Relaxed crystal structures

ScCrF5 (P4/nmm), relaxed in r2SCAN+U:
{"group": "P4/nmm", "origin": 2, "cell": {"a": 7.541, "c": 3.876}, "sites": [["Sc", "2a", 0.75, 0.25, 0], ["Cr", "2c", 0.25, 0.25, 0.284], ["F", "2c", 0.25, 0.25, 0.7835], ["F", "8i", 0.25, 0.5381, 0.2731]]}

ScCrF5 (Imma), relaxed in r2SCAN+U:
{"group": "Imma", "cell": {"a": 7.633, "b": 11.299, "c": 5.794}, "sites": [["Sc", "4c", 0.25, 0.25, 0.25], ["Cr", "4b", 0, 0, 0.5], ["F", "4e", 0, 0.25, 0.1308], ["F", "16j", 0.1799, 0.3788, 0.4714]]}

ScCrF5 (P-1), relaxed in r2SCAN+U:
{"group": "P-1", "cell": {"a": 5.44, "b": 5.653, "c": 7.972, "alpha": 116.04, "beta": 74.36, "gamma": 104.6}, "sites": [["Sc", "1a", 0, 0, 0], ["Sc", "1b", 0, 0, 0.5], ["Cr", "2i", 0.4988, 0.497, 0.2741], ["F", "2i", -0.0202, -0.0637, 0.2347], ["F", "2i", 0.3173, 0.2756, 0.0602], ["F", "2i", 0.3186, 0.2822, 0.5052], ["F", "2i", 0.223, -0.2833, -0.1541], ["F", "2i", 0.2289, -0.2773, 0.3956]]}

ScCrF5 (C2/m), relaxed in r2SCAN+U:
{"group": "C2/m", "cell": {"a": 7.842, "b": 7.801, "c": 6.767, "beta": 97.74}, "sites": [["Sc", "4e", 0.25, 0.25, 0], ["Cr", "4h", 0, 0.2501, 0.5], ["F", "2c", 0, 0, 0.5], ["F", "2d", 0, 0.5, 0.5], ["F", "4g", 0, 0.1921, 0], ["F", "4i", 0.3092, 0, 0.9984], ["F", "8j", 0.2116, 0.2506, 0.6999]]}

ScCrF5 (Pnma), relaxed in r2SCAN+U:
{"group": "Pnma", "cell": {"a": 6.484, "b": 7.88, "c": 8.061}, "sites": [["Sc", "4c", 0.739, 0.25, 0.8995], ["Cr", "4c", 0.2652, 0.25, 0.1235], ["F", "4c", -0.0319, 0.25, 0.0649], ["F", "4c", 0.0719, 0.25, 0.3863], ["F", "4c", 0.9546, 0.25, 0.7149], ["F", "8d", 0.2672, 0.0021, 0.1183]]}

ScCrF5 (P21/c), relaxed in r2SCAN+U:
{"group": "P2_1/c", "cell": {"a": 5.433, "b": 9.987, "c": 7.954, "beta": 105.62}, "sites": [["Sc", "4e", 0.4234, 0.2439, 0.637], ["Cr", "4e", 0.0022, -0.0035, 0.7769], ["F", "4e", 0.1493, 0.1047, 0.6211], ["F", "4e", 0.1472, 0.3884, 0.563], ["F", "4e", 0.6909, 0.105, 0.7157], ["F", "4e", 0.6932, 0.3833, 0.6618], ["F", "4e", 0.3939, 0.2837, 0.8816]]}

ScCrF5 (P21/m), relaxed in r2SCAN+U:
{"group": "P2_1/m", "cell": {"a": 5.817, "b": 10.013, "c": 7.972, "beta": 116.05}, "sites": [["Sc", "2e", 0.5819, 0.25, 0.9251], ["Sc", "2e", 0.5691, 0.25, 0.4234], ["Cr", "4f", -0.005, 0.0005, 0.2727], ["F", "4f", 0.85, 0.1069, 0.0419], ["F", "4f", 0.8493, 0.1079, 0.493], ["F", "4f", 0.3125, 0.1097, 0.8164], ["F", "4f", 0.3069, 0.1085, 0.3666], ["F", "2e", 0.544, 0.25, 0.1657], ["F", "2e", 0.6584, 0.25, 0.7004]]}

ScCrF5 (C2/c), relaxed in r2SCAN+U:
{"group": "C2/c", "cell": {"a": 4.013, "b": 10.023, "c": 10.434, "beta": 99}, "sites": [["Cr", "4a", 0, 0, 0], ["Sc", "4e", 0, 0.7062, 0.25], ["F", "4e", 0, 0.1901, 0.25], ["F", "8f", 0.4181, 0.0647, 0.1095], ["F", "8f", 0.9808, 0.8464, 0.1136]]}
